Relaxed structures: P-4m2 AlInAs2(100) [zincblende (110)] on P42/mnm FeGa3(001)

3 cells of AlInAs2(100) on 2 of FeGa3(001), with [001] along [100]; the film is strained by +4.6% and −0.7% in the plane and −1.7% along its normal. The learned potential PET-MAD placed the film on the substrate, for up to three pairs of terminations. DFT then relaxed up to 6 Å on each side of the interface, with the rest of the substrate held and the rest of the film rigid, and the same atoms of each slab alone.

The strained slab of P-4m2 AlInAs2(100) [zincblende (110)] alone (18 Al, 36 As and 18 In atoms), relaxed in r2SCAN+rVV10:
72
Lattice="6.1677 0 0 0 12.3354 0 0 0 35.84" pbc="T T F"
As 2.14 2.119 6.506
As 2.14 6.231 6.506
As 2.14 10.343 6.506
Al 1.036 0.064 7.262
Al 1.036 4.176 7.262
Al 1.036 8.287 7.262
In 3.681 2.119 8.675
In 3.681 6.231 8.675
In 3.681 10.343 8.675
As 5.337 0.063 8.838
As 5.337 4.175 8.837
As 5.337 8.286 8.837
As 2.058 2.117 10.804
As 2.058 6.229 10.804
As 2.058 10.341 10.804
Al 0.633 0.061 10.861
Al 0.633 4.173 10.861
Al 0.632 8.285 10.861
As 5.368 0.06 12.874
In 3.707 2.112 12.873
As 5.368 4.171 12.874
In 3.707 6.224 12.873
As 5.368 8.283 12.874
In 3.707 10.336 12.873
Al 0.621 0.054 14.91
As 2.026 2.108 14.908
Al 0.621 4.166 14.91
As 2.026 6.22 14.908
Al 0.621 8.278 14.91
As 2.026 10.332 14.908
As 5.368 0.06 16.945
In 3.707 2.112 16.945
As 5.368 4.171 16.945
In 3.707 6.224 16.945
As 5.368 8.283 16.945
In 3.707 10.336 16.945
Al 0.621 0.054 18.981
As 2.026 2.108 18.98
Al 0.621 4.166 18.981
As 2.026 6.22 18.98
Al 0.621 8.278 18.981
As 2.026 10.332 18.98
As 5.368 0.06 21.017
In 3.707 2.112 21.016
As 5.368 4.171 21.017
In 3.707 6.224 21.016
As 5.368 8.283 21.017
In 3.707 10.336 21.016
Al 0.621 0.054 23.052
As 2.026 2.108 23.051
Al 0.621 4.166 23.052
As 2.026 6.22 23.051
Al 0.621 8.278 23.052
As 2.026 10.332 23.051
As 5.396 0.056 25.099
In 3.72 2.111 25.061
As 5.396 4.168 25.099
In 3.72 6.223 25.061
As 5.396 8.279 25.099
In 3.72 10.335 25.061
As 2.027 2.107 27.134
As 2.027 6.219 27.134
As 2.027 10.331 27.134
Al 0.623 0.052 27.187
Al 0.623 4.163 27.187
Al 0.623 8.275 27.187
In 4.151 2.106 28.643
In 4.151 6.217 28.643
In 4.151 10.329 28.643
As 5.55 0.048 29.311
As 5.55 4.16 29.311
As 5.55 8.272 29.311

The interface (18 Al, 36 As, 28 Fe, 84 Ga and 18 In atoms), relaxed in r2SCAN+rVV10:
184
Lattice="6.1677 0 0 0 12.3354 0 0 0 60.48" pbc="T T F"
Ga 2.208 2.197 7.46
Ga 3.964 3.948 7.464
Ga 2.208 8.364 7.46
Ga 3.964 10.116 7.464
Ga 0.009 3.088 8.633
Ga 3.071 6.151 8.642
Ga 0.009 9.256 8.633
Ga 3.071 12.319 8.642
Fe 0.884 0.885 8.846
Fe 5.279 5.283 8.842
Fe 0.884 7.053 8.846
Fe 5.279 11.451 8.842
Ga 5.145 1.02 10.315
Ga 1.008 5.152 10.331
Ga 5.145 7.187 10.315
Ga 1.008 11.319 10.331
Ga 2.113 2.107 10.496
Ga 4.065 4.058 10.502
Ga 2.113 8.275 10.496
Ga 4.065 10.226 10.502
Ga 0.001 3.076 12.049
Ga 3.086 6.166 12.048
Ga 0.001 9.243 12.049
Ga 3.086 12.334 12.048
Fe 4.043 2.126 12.054
Fe 2.124 4.043 12.056
Fe 4.043 8.293 12.054
Fe 2.124 10.211 12.056
Ga 2.126 2.126 13.59
Ga 4.042 4.042 13.59
Ga 2.126 8.294 13.59
Ga 4.042 10.209 13.59
Ga 5.21 0.958 13.76
Ga 0.958 5.21 13.76
Ga 5.21 7.125 13.76
Ga 0.958 11.378 13.76
Ga 3.084 0 15.29
Fe 0.966 0.966 15.29
Ga 0 3.084 15.29
Fe 5.202 5.202 15.29
Ga 3.084 6.168 15.29
Fe 0.966 7.134 15.29
Ga 0 9.252 15.29
Fe 5.202 11.369 15.29
Ga 5.21 0.958 16.82
Ga 0.958 5.21 16.82
Ga 5.21 7.125 16.82
Ga 0.958 11.378 16.82
Ga 2.126 2.126 16.99
Ga 4.042 4.042 16.99
Ga 2.126 8.294 16.99
Ga 4.042 10.209 16.99
Ga 3.084 0 18.52
Fe 4.05 2.118 18.52
Ga 0 3.084 18.52
Fe 2.118 4.05 18.52
Ga 3.084 6.168 18.52
Fe 4.05 8.285 18.52
Ga 0 9.252 18.52
Fe 2.118 10.218 18.52
Ga 2.126 2.126 20.051
Ga 4.042 4.042 20.051
Ga 2.126 8.294 20.051
Ga 4.042 10.209 20.051
Ga 5.21 0.958 20.22
Ga 0.958 5.21 20.22
Ga 5.21 7.125 20.22
Ga 0.958 11.378 20.22
Ga 3.084 0 21.751
Fe 0.966 0.966 21.751
Ga 0 3.084 21.751
Fe 5.202 5.202 21.751
Ga 3.084 6.168 21.751
Fe 0.966 7.134 21.751
Ga 0 9.252 21.751
Fe 5.202 11.369 21.751
Ga 5.21 0.958 23.281
Ga 0.958 5.21 23.281
Ga 5.21 7.125 23.281
Ga 0.958 11.378 23.281
Ga 2.126 2.126 23.451
Ga 4.042 4.042 23.451
Ga 2.126 8.294 23.451
Ga 4.042 10.209 23.451
Fe 4.05 2.117 24.997
Ga 6.159 3.064 24.968
Fe 2.093 4.056 24.973
Ga 3.089 6.175 24.992
Fe 4.063 8.286 24.967
Ga 0.005 9.274 24.993
Fe 2.128 10.216 25
Ga 3.102 12.319 24.995
Ga 2.167 2.033 26.464
Ga 4.006 4.078 26.475
Ga 2.12 8.275 26.499
Ga 4.061 10.236 26.503
Ga 0.961 5.346 26.635
Ga 5.192 7.116 26.687
Ga 5.194 0.956 26.812
Ga 1.048 11.364 26.821
Ga 0.218 3.215 27.901
Ga 6.12 9.168 28.148
Fe 5.069 5.261 28.234
Fe 5.258 11.332 28.208
Fe 1.04 1.034 28.312
Fe 1.049 7.095 28.314
Ga 3.237 0.11 28.448
Ga 2.634 5.177 28.659
Ga 3.524 7.455 28.665
Ga 2.519 2.512 29.34
Ga 3.567 9.974 29.352
Ga 4.66 3.507 29.748
As 6.129 6.071 30.19
Al 1.532 8.549 30.242
Al 1.327 11.911 30.208
As 0.257 1.959 30.642
As 5.817 10.261 30.593
Al 1.415 4.223 30.907
As 2.618 0.034 32.422
In 4.549 6.457 32.358
In 4.352 2.002 32.541
As 2.639 8.264 32.501
As 3.001 4.29 32.726
In 4.232 10.351 32.71
Al 1.32 0.079 34.543
As 6.106 2.14 34.534
As 6.078 6.249 34.524
Al 1.348 4.219 34.579
Al 1.316 8.264 34.578
As 6.097 10.34 34.568
As 2.757 0.078 36.593
In 4.419 2.131 36.593
As 2.757 4.19 36.593
In 4.419 6.242 36.593
As 2.757 8.302 36.593
In 4.419 10.354 36.593
Al 1.337 0.072 38.629
As 6.1 2.126 38.628
Al 1.337 4.184 38.629
As 6.1 6.238 38.628
Al 1.337 8.296 38.629
As 6.1 10.35 38.628
As 2.757 0.078 40.664
In 4.419 2.131 40.664
As 2.757 4.19 40.664
In 4.419 6.242 40.664
As 2.757 8.302 40.664
In 4.419 10.354 40.664
Al 1.337 0.072 42.7
As 6.1 2.126 42.699
Al 1.337 4.184 42.7
As 6.1 6.238 42.699
Al 1.337 8.296 42.7
As 6.1 10.35 42.699
As 2.757 0.078 44.736
In 4.419 2.131 44.735
As 2.757 4.19 44.736
In 4.419 6.242 44.735
As 2.757 8.302 44.736
In 4.419 10.354 44.735
Al 1.337 0.072 46.772
As 6.1 2.126 46.77
Al 1.337 4.184 46.772
As 6.1 6.238 46.77
Al 1.337 8.296 46.772
As 6.1 10.35 46.77
As 2.729 0.074 48.819
In 4.406 2.13 48.78
As 2.729 4.186 48.819
In 4.406 6.242 48.78
As 2.729 8.298 48.819
In 4.406 10.353 48.78
Al 1.335 0.07 50.907
As 6.099 2.126 50.853
Al 1.335 4.182 50.907
As 6.099 6.238 50.853
Al 1.335 8.294 50.907
As 6.099 10.35 50.853
In 3.975 2.124 52.363
In 3.975 6.236 52.363
In 3.975 10.348 52.363
As 2.575 0.067 53.03
As 2.575 4.179 53.03
As 2.575 8.29 53.03

The interface (18 Al, 36 As, 28 Fe, 84 Ga and 18 In atoms), relaxed in r2SCAN+rVV10:
184
Lattice="6.1677 0 0 0 12.3354 0 0 0 60.48" pbc="T T F"
Ga 5.197 1.046 6.981
Ga 5.197 7.213 6.981
Ga 4.296 3.467 7.085
Ga 4.296 9.634 7.085
Ga 2.995 6.121 8.118
Ga 2.995 12.289 8.118
Ga 0.485 3.198 8.163
Ga 0.485 9.366 8.163
Fe 5.194 5.211 8.302
Fe 5.194 11.379 8.302
Fe 0.89 0.898 8.442
Fe 0.89 7.066 8.442
Ga 5.188 0.991 9.889
Ga 0.973 5.196 9.879
Ga 5.188 7.158 9.889
Ga 0.973 11.364 9.879
Ga 2.158 2.087 10.009
Ga 4.057 4.047 10.007
Ga 2.158 8.254 10.009
Ga 4.057 10.215 10.007
Fe 4.046 2.122 11.577
Ga 0.004 3.089 11.551
Fe 2.128 4.041 11.585
Ga 3.091 6.158 11.559
Fe 4.046 8.29 11.577
Ga 0.004 9.257 11.551
Fe 2.128 10.209 11.585
Ga 3.091 12.325 11.559
Ga 2.126 2.126 13.11
Ga 4.042 4.042 13.11
Ga 2.126 8.294 13.11
Ga 4.042 10.209 13.11
Ga 5.21 0.958 13.28
Ga 0.958 5.21 13.28
Ga 5.21 7.125 13.28
Ga 0.958 11.378 13.28
Ga 3.084 0 14.811
Fe 0.966 0.966 14.811
Ga 0 3.084 14.811
Fe 5.202 5.202 14.811
Ga 3.084 6.168 14.811
Fe 0.966 7.134 14.811
Ga 0 9.252 14.811
Fe 5.202 11.369 14.811
Ga 5.21 0.958 16.341
Ga 0.958 5.21 16.341
Ga 5.21 7.125 16.341
Ga 0.958 11.378 16.341
Ga 2.126 2.126 16.511
Ga 4.042 4.042 16.511
Ga 2.126 8.294 16.511
Ga 4.042 10.209 16.511
Ga 3.084 0 18.041
Fe 4.05 2.118 18.041
Ga 0 3.084 18.041
Fe 2.118 4.05 18.041
Ga 3.084 6.168 18.041
Fe 4.05 8.285 18.041
Ga 0 9.252 18.041
Fe 2.118 10.218 18.041
Ga 2.126 2.126 19.571
Ga 4.042 4.042 19.571
Ga 2.126 8.294 19.571
Ga 4.042 10.209 19.571
Ga 5.21 0.958 19.741
Ga 0.958 5.21 19.741
Ga 5.21 7.125 19.741
Ga 0.958 11.378 19.741
Ga 3.084 0 21.271
Fe 0.966 0.966 21.271
Ga 0 3.084 21.271
Fe 5.202 5.202 21.271
Ga 3.084 6.168 21.271
Fe 0.966 7.134 21.271
Ga 0 9.252 21.271
Fe 5.202 11.369 21.271
Ga 5.21 0.958 22.802
Ga 0.958 5.21 22.802
Ga 5.21 7.125 22.802
Ga 0.958 11.378 22.802
Ga 2.126 2.126 22.971
Ga 4.042 4.042 22.971
Ga 2.126 8.294 22.971
Ga 4.042 10.209 22.971
Ga 3.028 0.002 24.52
Fe 4.044 2.125 24.505
Ga 0.002 3.078 24.516
Fe 2.128 4.056 24.509
Ga 3.137 6.154 24.507
Fe 4.044 8.284 24.487
Ga 6.155 9.246 24.503
Fe 2.106 10.204 24.495
Ga 2.103 8.281 25.995
Ga 5.185 0.914 26.122
Ga 2.127 2.153 26.069
Ga 0.951 5.192 26.14
Ga 4.018 10.152 26.066
Ga 4.062 4.007 26.157
Ga 5.177 7.182 26.256
Ga 0.898 11.253 26.255
Fe 0.897 0.918 27.605
Ga 3.145 6.146 27.721
Fe 0.972 7.088 27.664
Ga 2.993 12.164 27.656
Fe 5.301 5.291 27.794
Fe 5.152 11.333 27.757
Ga 0.026 3.11 27.91
Ga 6.052 9.202 27.859
Ga 5.153 0.983 28.976
Ga 0.957 5.28 29.246
Ga 1.888 8.101 29.373
Ga 1.604 0.795 29.69
In 4.532 10.63 30.257
In 4.541 6.092 30.43
In 4.136 2.349 30.915
As 2.493 4.418 30.964
As 3.197 8.471 31.23
As 2.832 0.096 31.536
As 5.914 10.514 32.717
As 5.966 6.445 32.75
As 5.902 2.362 32.923
Al 1.251 8.507 32.895
Al 1.156 4.401 33.015
Al 1.045 0.228 33.143
In 4.283 6.461 34.848
In 4.271 10.503 34.843
In 4.202 2.322 34.95
As 2.605 4.408 34.994
As 2.574 8.479 34.975
As 2.593 0.236 35.056
Al 1.125 0.265 36.984
As 5.888 2.319 36.983
Al 1.125 4.377 36.984
As 5.888 6.431 36.983
Al 1.125 8.488 36.984
As 5.888 10.542 36.983
As 2.546 0.27 39.02
In 4.207 2.323 39.019
As 2.546 4.382 39.02
In 4.207 6.435 39.019
As 2.546 8.494 39.02
In 4.207 10.547 39.019
Al 1.125 0.265 41.056
As 5.888 2.319 41.054
Al 1.125 4.377 41.056
As 5.888 6.431 41.054
Al 1.125 8.488 41.056
As 5.888 10.542 41.054
As 2.546 0.27 43.091
In 4.207 2.323 43.091
As 2.546 4.382 43.091
In 4.207 6.435 43.091
As 2.546 8.494 43.091
In 4.207 10.547 43.091
Al 1.125 0.265 45.127
As 5.888 2.319 45.126
Al 1.125 4.377 45.127
As 5.888 6.431 45.126
Al 1.125 8.488 45.127
As 5.888 10.542 45.126
As 2.546 0.27 47.163
In 4.207 2.323 47.162
As 2.546 4.382 47.163
In 4.207 6.435 47.162
As 2.546 8.494 47.163
In 4.207 10.547 47.162
Al 1.11 0.272 49.175
As 5.863 2.328 49.222
Al 1.11 4.384 49.175
As 5.863 6.44 49.222
Al 1.11 8.496 49.175
As 5.863 10.552 49.222
As 2.574 0.268 51.189
As 2.574 4.38 51.189
As 2.574 8.492 51.189
In 4.232 2.324 51.347
In 4.232 6.436 51.347
In 4.232 10.548 51.347
Al 0.73 0.271 52.783
Al 0.73 4.383 52.783
Al 0.73 8.495 52.783
As 5.784 2.324 53.51
As 5.784 6.436 53.51
As 5.784 10.548 53.51

The strained slab of P-4m2 AlInAs2(100) [zincblende (110)] alone (18 Al, 36 As and 18 In atoms), relaxed in r2SCAN+rVV10:
72
Lattice="6.1677 0 0 0 12.3354 0 0 0 35.84" pbc="T T F"
As 2.386 0.269 6.527
As 2.386 4.38 6.527
As 2.386 8.492 6.527
In 3.788 2.325 7.192
In 3.787 6.438 7.193
In 3.786 10.549 7.193
Al 1.146 0.272 8.651
As 5.908 2.328 8.703
Al 1.145 4.384 8.651
As 5.906 6.44 8.704
Al 1.145 8.494 8.652
As 5.909 10.552 8.702
As 2.541 0.276 10.742
As 2.541 4.389 10.742
As 2.541 8.501 10.742
In 4.218 2.332 10.777
In 4.218 6.445 10.778
In 4.219 10.555 10.777
Al 1.148 0.274 12.789
As 5.91 2.328 12.787
Al 1.148 4.386 12.789
As 5.91 6.44 12.787
Al 1.148 8.498 12.789
As 5.91 10.552 12.787
As 2.568 0.28 14.824
In 4.229 2.333 14.823
As 2.568 4.392 14.824
In 4.229 6.444 14.823
As 2.568 8.504 14.824
In 4.229 10.556 14.823
Al 1.148 0.274 16.86
As 5.91 2.328 16.858
Al 1.148 4.386 16.86
As 5.91 6.44 16.858
Al 1.148 8.498 16.86
As 5.91 10.552 16.858
As 2.568 0.28 18.895
In 4.229 2.333 18.895
As 2.568 4.392 18.895
In 4.229 6.444 18.895
As 2.568 8.504 18.895
In 4.229 10.556 18.895
Al 1.148 0.274 20.931
As 5.91 2.328 20.93
Al 1.148 4.386 20.931
As 5.91 6.44 20.93
Al 1.148 8.498 20.931
As 5.91 10.552 20.93
As 2.568 0.28 22.967
In 4.229 2.333 22.966
As 2.568 4.392 22.967
In 4.229 6.444 22.966
As 2.568 8.504 22.967
In 4.229 10.556 22.966
Al 1.133 0.282 24.979
As 5.885 2.338 25.027
Al 1.133 4.394 24.979
As 5.885 6.45 25.027
Al 1.133 8.505 24.979
As 5.885 10.562 25.027
As 2.596 0.278 26.993
As 2.596 4.39 26.993
As 2.596 8.501 26.993
In 4.254 2.334 27.151
In 4.254 6.446 27.151
In 4.254 10.557 27.151
Al 0.752 0.281 28.587
Al 0.752 4.392 28.587
Al 0.752 8.504 28.587
As 5.806 2.333 29.314
As 5.806 6.445 29.314
As 5.806 10.557 29.314
